Relaxed structures: I4/mmm Sr2ZnN2(001) on F-43m GaAs(110)

3 cells of Sr2ZnN2(001) on 2 of GaAs(110), with [010] along [1-10]; the film is strained by +4.0% and −1.9% in the plane and −0.4% along its normal. The learned potential PET-MAD placed the film on the substrate, for up to three pairs of terminations. DFT then relaxed up to 6 Å on each side of the interface, with the rest of the substrate held and the rest of the film rigid, and the same atoms of each slab alone.

The interface (24 As, 24 Ga, 24 N, 24 Sr and 12 Zn atoms), relaxed in r2SCAN+rVV10:
108
Lattice="3.9949 0 0 0 11.2994 0 0 0 64" pbc="T T F"
As 3.987 1.229 7.632
As 3.987 6.878 7.632
Ga 1.99 2.421 8.301
Ga 1.99 8.071 8.301
Ga 3.994 0.015 9.786
Ga 3.994 5.665 9.786
As 1.995 4.246 9.886
As 1.995 9.896 9.886
As 3.994 1.387 11.851
Ga 1.997 2.811 11.883
As 3.994 7.037 11.851
Ga 1.997 8.46 11.883
Ga 0 0 13.865
As 1.998 4.237 13.865
Ga 0 5.65 13.865
As 1.998 9.887 13.865
As 0 1.412 15.862
Ga 1.998 2.825 15.862
As 0 7.062 15.862
Ga 1.998 8.475 15.862
Ga 0 0 17.86
As 1.998 4.237 17.86
Ga 0 5.65 17.86
As 1.998 9.887 17.86
As 0 1.412 19.857
Ga 1.998 2.825 19.857
As 0 7.062 19.857
Ga 1.998 8.475 19.857
Ga 0 0 21.855
As 1.998 4.237 21.855
Ga 0 5.65 21.855
As 1.998 9.887 21.855
As 0 1.412 23.852
Ga 1.998 2.825 23.852
As 0 7.062 23.852
Ga 1.998 8.475 23.852
Ga 0.001 5.639 25.847
Ga 0.001 11.294 25.843
As 1.999 4.211 25.873
As 1.999 9.884 25.864
As 0.003 7.113 27.836
As 0.003 1.351 27.884
Ga 2 2.767 27.873
Ga 2 8.551 27.919
Ga 0.003 5.308 29.42
Ga 0.004 10.987 29.683
As 2 4.074 29.964
As 2.001 9.677 30.096
Sr 2.014 0.266 32.974
Sr 2.013 7.85 32.95
Sr 2.014 4.02 33.087
N 0.014 5.949 33.322
N 0.014 2.142 33.382
N 0.013 9.696 33.381
Zn 0.019 5.946 35.135
Zn 0.019 2.116 35.185
Zn 0.018 9.694 35.183
N 0.022 2.144 37.007
N 0.022 5.914 36.965
N 0.022 9.678 37.007
Sr 2.019 4.03 37.15
Sr 2.019 7.8 37.142
Sr 2.019 0.259 37.155
Sr 0.022 2.146 39.491
Sr 0.022 5.912 39.491
Sr 0.022 9.679 39.491
N 2.019 0.262 39.681
N 2.019 4.029 39.681
N 2.019 7.795 39.681
Zn 2.019 0.263 41.508
Zn 2.019 4.03 41.508
Zn 2.019 7.796 41.508
N 2.019 0.263 43.335
N 2.019 4.029 43.335
N 2.019 7.796 43.335
Sr 0.022 2.146 43.525
Sr 0.022 5.912 43.525
Sr 0.022 9.679 43.525
Sr 2.019 0.263 45.86
Sr 2.019 4.029 45.86
Sr 2.019 7.796 45.86
N 0.022 2.146 46.05
N 0.022 5.912 46.05
N 0.022 9.679 46.05
Zn 0.022 2.146 47.877
Zn 0.022 5.913 47.877
Zn 0.022 9.679 47.877
N 0.022 2.146 49.704
N 0.022 5.912 49.704
N 0.022 9.679 49.704
Sr 2.019 0.263 49.894
Sr 2.019 4.029 49.894
Sr 2.019 7.796 49.894
Sr 0.019 2.146 52.222
Sr 0.019 5.912 52.222
Sr 0.019 9.678 52.222
N 2.02 0.262 52.4
N 2.02 4.029 52.4
N 2.02 7.795 52.4
Zn 2.022 0.265 54.224
Zn 2.022 4.031 54.224
Zn 2.022 7.798 54.224
N 2.023 0.262 56.045
N 2.023 4.029 56.045
N 2.023 7.795 56.045
Sr 0.028 2.148 56.318
Sr 0.028 5.915 56.318
Sr 0.028 9.681 56.318

The strained slab of I4/mmm Sr2ZnN2(001) alone (24 N, 24 Sr and 12 Zn atoms), relaxed in r2SCAN+rVV10:
60
Lattice="3.9949 0 0 0 11.2994 0 0 0 38.4" pbc="T T F"
Sr 2.038 0.241 7.62
Sr 2.038 4.007 7.62
Sr 2.038 7.774 7.62
N 0.039 2.123 7.836
N 0.039 5.89 7.836
N 0.039 9.656 7.836
Zn 0.04 2.124 9.66
Zn 0.04 5.89 9.66
Zn 0.04 9.656 9.66
N 0.04 2.123 11.48
N 0.04 5.889 11.48
N 0.04 9.656 11.48
Sr 2.038 0.239 11.675
Sr 2.038 4.006 11.675
Sr 2.038 7.772 11.675
Sr 0.041 2.122 13.997
Sr 0.041 5.889 13.997
Sr 0.041 9.655 13.997
N 2.038 0.239 14.187
N 2.038 4.005 14.187
N 2.038 7.772 14.187
Zn 2.038 0.24 16.014
Zn 2.038 4.006 16.014
Zn 2.038 7.773 16.014
N 2.038 0.239 17.841
N 2.038 4.006 17.841
N 2.038 7.772 17.841
Sr 0.041 2.122 18.031
Sr 0.041 5.889 18.031
Sr 0.041 9.655 18.031
Sr 2.038 0.239 20.366
Sr 2.038 4.006 20.366
Sr 2.038 7.772 20.366
N 0.04 2.122 20.556
N 0.04 5.889 20.556
N 0.04 9.655 20.556
Zn 0.04 2.123 22.383
Zn 0.04 5.889 22.383
Zn 0.04 9.656 22.383
N 0.041 2.122 24.21
N 0.041 5.889 24.21
N 0.041 9.655 24.21
Sr 2.038 0.239 24.4
Sr 2.038 4.006 24.4
Sr 2.038 7.772 24.4
Sr 0.038 2.122 26.728
Sr 0.038 5.888 26.728
Sr 0.038 9.655 26.728
N 2.039 0.239 26.906
N 2.039 4.005 26.906
N 2.039 7.771 26.906
Zn 2.041 0.241 28.73
Zn 2.041 4.008 28.73
Zn 2.041 7.774 28.73
N 2.042 0.239 30.551
N 2.042 4.005 30.551
N 2.042 7.772 30.551
Sr 0.046 2.125 30.823
Sr 0.046 5.891 30.823
Sr 0.046 9.658 30.823
